Relaxed structures: P63/mmc Er(0001) on P63/m Ba4Ta2O9(0001)

6 cells of Er(0001) on 2 of Ba4Ta2O9(0001), with [1-100] along [11-20]; the film is strained by −1.8% and −1.8% in the plane and +1.6% along its normal. The learned potential PET-MAD placed the film on the substrate, for up to three pairs of terminations. DFT then relaxed up to 6 Å on each side of the interface, with the rest of the substrate held and the rest of the film rigid, and the same atoms of each slab alone.

The interface (Ba24Er30O54Ta12), relaxed in r2SCAN+rVV10:
120
Lattice="6.0695 0 0 0 10.5126 0 0 0 51.2" pbc="T T F"
Ba 0.036 10.47 6.809
O 2.014 10.033 8.125
O 5.711 1.758 8.294
O 1.551 4.026 8.345
O 2.607 7.179 8.32
O 4.799 9.132 8.287
O 4.758 4.54 8.376
Ba 0.042 6.808 8.64
Ba 3.032 1.915 8.767
Ta 3.088 8.76 9.129
Ta 6.051 3.471 9.15
Ba 3.043 5.264 10.467
O 0.258 5 10.63
O 4.215 7.766 10.624
O 1.602 8.309 10.593
O 3.35 10.291 10.627
Ba 6.066 0.001 10.724
O 1.175 2.469 10.658
O 4.607 2.931 10.67
Ta 0 3.504 12.12
Ta 3.035 8.761 12.12
Ba 3.035 1.752 12.568
Ba 0 7.008 12.568
O 5.654 1.862 12.965
O 1.63 3.966 12.965
O 4.855 4.685 12.965
O 2.619 7.118 12.965
O 4.665 9.222 12.965
O 1.82 9.941 12.965
Ba 0 0 14.739
Ba 3.035 5.256 14.739
O 4.249 0.571 16.513
O 1.405 1.291 16.513
O 3.45 3.394 16.513
O 1.214 5.827 16.513
O 4.439 6.547 16.513
O 0.415 8.651 16.513
Ba 0 3.504 16.909
Ba 3.035 8.761 16.909
Ta 3.035 1.752 17.357
Ta 0 7.008 17.357
Ba 0 0 18.843
O 2.745 0.235 18.843
O 4.494 2.26 18.843
O 1.866 2.762 18.843
Ba 3.035 5.256 18.843
O 5.779 5.491 18.843
O 1.459 7.516 18.843
O 4.9 8.018 18.843
Ta 3.035 1.752 20.329
Ta 0 7.008 20.329
Ba 0 3.504 20.777
Ba 3.035 8.761 20.777
O 4.249 0.571 21.173
O 1.405 1.291 21.173
O 3.45 3.394 21.173
O 1.214 5.827 21.173
O 4.439 6.547 21.173
O 0.415 8.651 21.173
Ba 0 0 22.947
Ba 3.035 5.256 22.947
O 5.654 1.862 24.721
O 1.63 3.966 24.721
O 4.855 4.685 24.721
O 2.619 7.118 24.721
O 4.665 9.222 24.721
O 1.82 9.941 24.721
Ba 3.035 1.752 25.118
Ba 0 7.008 25.118
Ta 0.003 3.512 25.546
Ta 3.028 8.753 25.584
O 4.588 2.93 27.043
O 0.232 5.007 26.968
Ba 3.035 5.271 26.996
Ba 6.068 10.49 27.01
O 1.083 2.446 27.065
O 4.281 7.844 27.074
O 1.611 8.329 27.064
O 3.362 10.271 27.18
Ta 5.962 3.506 28.506
Ta 3.128 8.745 28.611
Ba 2.915 1.834 28.935
Ba 0.081 6.911 28.933
O 2.662 7.016 29.136
O 1.53 4.15 29.164
O 4.68 4.699 29.166
O 5.615 1.993 29.651
O 1.983 9.892 29.657
O 4.659 8.954 29.762
Ba 2.925 5.251 30.918
Er 5.413 1.865 31.826
Er 2.096 10.252 31.838
Er 4.958 8.726 31.956
Er 2.349 2.891 33.12
Er 5.415 5.21 33.156
Er 1.828 7.33 33.165
Er 0.436 10.328 34.989
Er 3.156 5.073 35.538
Er 3.433 8.599 35.457
Er 0.184 3.252 35.553
Er 3.353 1.436 35.662
Er 0.221 6.899 35.766
Er 5.297 1.543 38.303
Er 2.262 3.295 38.303
Er 5.297 5.047 38.303
Er 2.262 6.8 38.303
Er 5.297 8.552 38.303
Er 2.262 10.304 38.303
Er 3.27 1.535 41.238
Er 0.235 3.287 41.238
Er 3.27 5.039 41.238
Er 0.235 6.791 41.238
Er 3.27 8.543 41.238
Er 0.235 10.296 41.238
Er 5.296 1.53 44.051
Er 2.261 3.282 44.051
Er 5.296 5.034 44.051
Er 2.261 6.787 44.051
Er 5.296 8.539 44.051
Er 2.261 10.291 44.051

The strained slab of P63/mmc Er(0001) alone (Er30), relaxed in r2SCAN+rVV10:
30
Lattice="6.0695 0 0 0 10.5126 0 0 0 25.6" pbc="T T F"
Er 5.294 1.586 7.239
Er 2.26 3.338 7.242
Er 2.26 6.842 7.243
Er 5.295 8.595 7.244
Er 5.295 5.09 7.252
Er 2.259 10.348 7.255
Er 3.294 1.587 9.993
Er 0.26 3.338 9.992
Er 3.293 5.091 9.993
Er 0.259 6.843 9.993
Er 3.294 8.594 9.993
Er 0.259 10.347 9.993
Er 5.325 1.59 12.802
Er 2.291 3.342 12.802
Er 5.325 5.094 12.802
Er 2.291 6.846 12.802
Er 5.325 8.598 12.802
Er 2.291 10.35 12.802
Er 3.298 1.581 15.737
Er 0.264 3.333 15.737
Er 3.298 5.086 15.737
Er 0.264 6.838 15.737
Er 3.298 8.59 15.737
Er 0.264 10.342 15.737
Er 5.324 1.577 18.549
Er 2.289 3.329 18.549
Er 5.324 5.081 18.549
Er 2.289 6.833 18.549
Er 5.324 8.585 18.549
Er 2.289 10.337 18.549
